Relaxed surfaces of GaAl2O5 (Pnnm)

Miller indices refer to the conventional cell with roughly a = 7.9 Å, b = 8.4 Å, c = 5.9 Å. A slab's termination, or an adsorbate's site, needn't be the most stable one. Unless it was free, the lattice is the bulk crystal's, which may come from another functional.

A (100) slab (16 Al, 8 Ga and 40 O atoms), relaxed in r2SCAN:
64
Lattice="5.8747 0 0 0 8.3445 0 0 0 30.7809" pbc="T T F"
O 1.413 5.661 6.942
O 4.462 5.661 6.942
Ga 2.937 6.331 7.375
Al 0 5.911 7.841
O 2.937 7.74 8.563
O 0 7.461 8.742
O 0 3.53 9.443
O 0 4.984 9.454
Al 1.455 8.264 9.632
Al 4.419 8.264 9.632
O 0 1.003 10.197
O 2.937 0.862 10.376
Al 0 2.597 10.954
O 1.508 6.998 10.959
O 4.367 6.998 10.959
Ga 0 5.952 11.053
Ga 2.937 1.889 11.859
Al 2.937 6.627 11.877
O 1.407 2.833 11.994
O 4.468 2.833 11.994
O 0 4.97 12.538
O 2.937 5.086 12.648
Al 1.46 4.12 13.415
Al 4.414 4.12 13.415
O 2.937 7.583 13.42
O 2.937 0.693 13.451
O 2.937 3.137 14.185
O 0 3.323 14.329
O 1.438 5.447 14.83
O 4.437 5.447 14.83
Al 2.937 1.614 15.037
Ga 2.937 6.436 15.02
Al 0 5.786 15.744
Ga 0 2.264 15.761
O 1.5 1.275 15.951
O 4.375 1.275 15.951
O 2.937 7.496 16.452
O 0 7.309 16.596
O 0 4.865 17.33
O 0 3.41 17.361
Al 1.477 8.292 17.366
Al 4.398 8.292 17.366
O 0 0.913 18.133
O 2.937 0.798 18.243
O 1.531 7.005 18.786
O 4.344 7.005 18.786
Al 0 2.455 18.904
Ga 0 6.062 18.922
Ga 2.937 1.78 19.727
O 1.43 2.825 19.822
O 4.445 2.825 19.822
Al 2.937 6.769 19.827
O 0 5.034 20.405
O 2.937 5.175 20.584
Al 1.482 4.092 21.149
Al 4.393 4.092 21.149
O 2.937 0.812 21.327
O 2.937 7.702 21.338
O 2.937 3.289 22.039
O 0 3.567 22.218
Al 2.937 1.739 22.94
Ga 0 2.159 23.406
O 1.525 1.489 23.839
O 4.35 1.489 23.839

A (110) slab (16 Al, 8 Ga and 40 O atoms), relaxed in r2SCAN:
64
Lattice="5.8747 0 0 0 11.4486 0 0 0 27.2327" pbc="T T F"
O 1.513 11.083 7.063
O 4.362 11.083 7.063
Ga 0 10.428 7.811
Al 2.937 0.22 7.864
O 2.937 1.955 8.161
O 0 8.659 8.289
O 0 11.099 9.577
O 2.937 11.107 9.563
Ga 2.937 2.445 9.911
Al 0 8.301 9.995
O 2.937 4.265 10.346
O 0 6.529 10.411
O 1.49 1.627 10.742
O 4.384 1.627 10.742
O 1.376 9.146 10.745
O 4.499 9.146 10.745
Al 1.48 11.124 10.739
Al 4.395 11.124 10.739
O 0 4.12 10.819
Al 1.465 5.369 10.838
Al 4.409 5.369 10.838
O 2.937 6.583 10.795
Al 0 2.375 11.212
Ga 2.937 8.362 11.161
O 2.937 10.967 12.017
O 0 11.312 11.98
O 1.503 5.348 12.681
O 4.372 5.348 12.681
O 0 2.789 13.053
O 2.937 8.597 13.14
Ga 0 4.666 13.484
Al 2.937 5.743 13.61
Al 2.937 10.356 13.623
Ga 0 11.433 13.749
O 2.937 7.502 14.093
O 0 1.862 14.18
O 1.503 10.751 14.551
O 4.372 10.751 14.551
O 2.937 5.132 15.216
O 0 4.788 15.253
Al 0 2.276 16.021
Ga 2.937 7.737 16.071
O 0 0.531 16.414
O 2.937 9.517 16.437
Al 1.465 10.731 16.394
Al 4.409 10.731 16.394
O 1.49 3.024 16.49
O 4.384 3.024 16.49
Al 1.48 4.975 16.493
Al 4.395 4.975 16.493
O 1.376 6.953 16.488
O 4.499 6.953 16.488
O 0 9.571 16.822
O 2.937 0.386 16.887
Al 0 7.798 17.238
Ga 2.937 2.206 17.321
O 0 5 17.656
O 2.937 4.993 17.67
O 0 7.441 18.943
O 2.937 2.696 19.071
Al 2.937 4.431 19.369
Ga 0 5.671 19.422
O 1.513 5.017 20.17
O 4.362 5.017 20.17

A (010) slab (16 Al, 8 Ga and 40 O atoms), relaxed in r2SCAN:
64
Lattice="5.8747 0 0 0 7.8383 0 0 0 32.1158" pbc="T T F"
O 4.398 1.654 6.888
O 1.552 1.128 7.392
Al 2.944 2.004 7.625
Ga 5.796 1.467 7.968
O 2.938 3.293 8.832
O 0.014 3.052 9.003
O 5.089 0.219 9.246
Al 1.461 3.822 9.882
Al 4.43 3.825 9.873
O 0.143 0.167 10.401
O 0.005 4.948 10.362
O 2.948 4.755 10.733
O 1.428 2.585 11.231
O 4.457 2.558 11.203
Ga 0.004 6.409 11.413
Al 0.009 1.595 11.487
Ga 2.949 2.385 12.193
Al 2.945 5.616 12.271
O 1.473 6.51 12.505
O 4.408 6.524 12.495
O 0.013 0.844 13.052
O 2.945 0.928 13.205
O 2.978 4.006 13.232
Al 1.454 7.807 13.932
Al 4.437 7.809 13.929
O 2.946 6.816 14.633
O 2.929 3.832 14.675
O 0.006 6.983 14.895
O 1.518 1.307 15.331
O 4.374 1.313 15.325
Al 2.944 2.243 15.632
Ga 2.941 5.432 15.769
Ga 0.007 1.513 16.296
Al 0.004 6.162 16.433
O 1.43 5.226 16.734
O 4.448 5.232 16.74
O 2.942 3.063 17.17
O 0.002 2.897 17.432
O 0.019 7.752 17.39
Al 1.494 3.888 18.133
Al 4.386 3.89 18.136
O 5.845 0.086 18.833
O 0.003 4.847 18.86
O 2.935 4.763 19.013
O 1.475 2.591 19.56
O 4.414 2.605 19.57
Al 0.004 1.697 19.794
Ga 5.874 6.304 19.872
Al 2.939 5.514 20.578
Ga 2.944 2.49 20.652
O 1.52 6.504 20.834
O 4.366 6.477 20.862
O 0 0.836 21.332
O 2.943 1.028 21.703
O 2.805 4.086 21.664
Al 1.487 7.741 22.183
Al 4.393 7.744 22.192
O 3.734 4.139 22.819
O 2.934 6.971 23.062
O 0.01 7.212 23.233
Ga 3.027 5.386 24.097
Al 0.004 5.924 24.44
O 1.396 5.047 24.673
O 4.425 5.573 25.177

A (210) slab (24 Al, 12 Ga and 60 O atoms), relaxed in r2SCAN with the first 48 atoms held:
96
Lattice="5.8747 0 0 0 18.4381 0 0 0 28.0417" pbc="T T F"
Al 2.937 10.346 11.487
O 2.937 15.794 11.607
O 0 16.008 11.644
O 2.937 2.227 11.745
Al 0 0.379 11.839
O 0 2.119 11.934
O 2.937 13.227 11.982
Al 1.464 3.332 12.247
Al 4.41 3.332 12.247
O 2.937 11.875 12.513
O 0 4.545 12.56
O 2.937 4.437 12.749
Al 0 6.286 12.656
O 0 9.094 12.85
O 2.937 9.308 12.888
Al 2.937 14.756 13.007
O 1.436 6.974 13.345
O 4.439 6.974 13.345
Ga 0 15.666 13.396
Ga 2.937 6.003 13.604
O 0 0.192 13.67
Al 1.473 8.775 14.021
Al 4.402 8.775 14.021
O 1.502 14.847 13.977
O 4.373 14.847 13.977
O 1.502 2.702 14.065
O 4.373 2.702 14.065
Ga 2.937 11.546 14.437
O 0 17.358 14.371
Ga 0 1.883 14.646
O 1.436 10.576 14.697
O 4.439 10.576 14.697
Al 2.937 2.793 15.034
O 2.937 8.241 15.154
O 0 8.455 15.192
O 2.937 13.112 15.293
Al 0 11.264 15.386
O 2.937 5.674 15.529
O 0 13.005 15.481
Al 1.464 14.217 15.795
Al 4.41 14.217 15.795
O 2.937 4.322 16.06
O 0 15.43 16.108
Al 0 17.171 16.203
O 2.937 15.322 16.296
O 0 1.541 16.397
O 2.937 1.755 16.435
Al 2.937 7.203 16.555
O 1.541 17.562 7.008
O 4.334 17.562 7.008
Ga 0 17.16 7.672
Al 2.937 17.856 7.968
O 2.937 0.963 8.814
O 0 16.447 9.368
O 2.937 16.695 9.382
Al 1.501 16.486 10.536
Al 4.373 16.486 10.536
Ga 2.937 0.792 10.575
O 1.49 10.035 10.572
O 4.385 10.035 10.572
Ga 0 9.058 11.001
O 0 7.177 11.064
O 1.458 18.216 11.134
O 4.416 18.216 11.134
Ga 0 8.14 16.934
O 1.464 17.814 16.864
O 4.411 17.814 16.864
O 0 11.035 17.224
Ga 2.937 16.841 17.414
O 1.493 7.241 17.517
O 4.382 7.241 17.517
Al 1.467 1.187 17.576
Al 4.408 1.187 17.576
O 0 9.769 17.895
Ga 2.937 3.878 18.009
O 1.387 3.017 18.245
O 4.488 3.017 18.245
O 0 0.793 18.687
O 2.937 0.755 18.666
O 2.937 5.461 18.908
Al 0 3.545 19.214
Al 1.447 6.593 19.242
Al 4.427 6.593 19.242
O 2.937 16.58 19.207
O 0 5.356 19.315
O 0 7.75 19.654
Al 0 9.536 19.776
O 2.937 7.518 20.013
Al 2.937 18.108 20.092
Ga 2.937 9.312 20.405
O 1.427 10.144 20.449
O 4.447 10.144 20.449
Ga 0 0.834 20.57
O 0 2.666 20.718
O 1.516 18.401 21.049
O 4.359 18.401 21.049
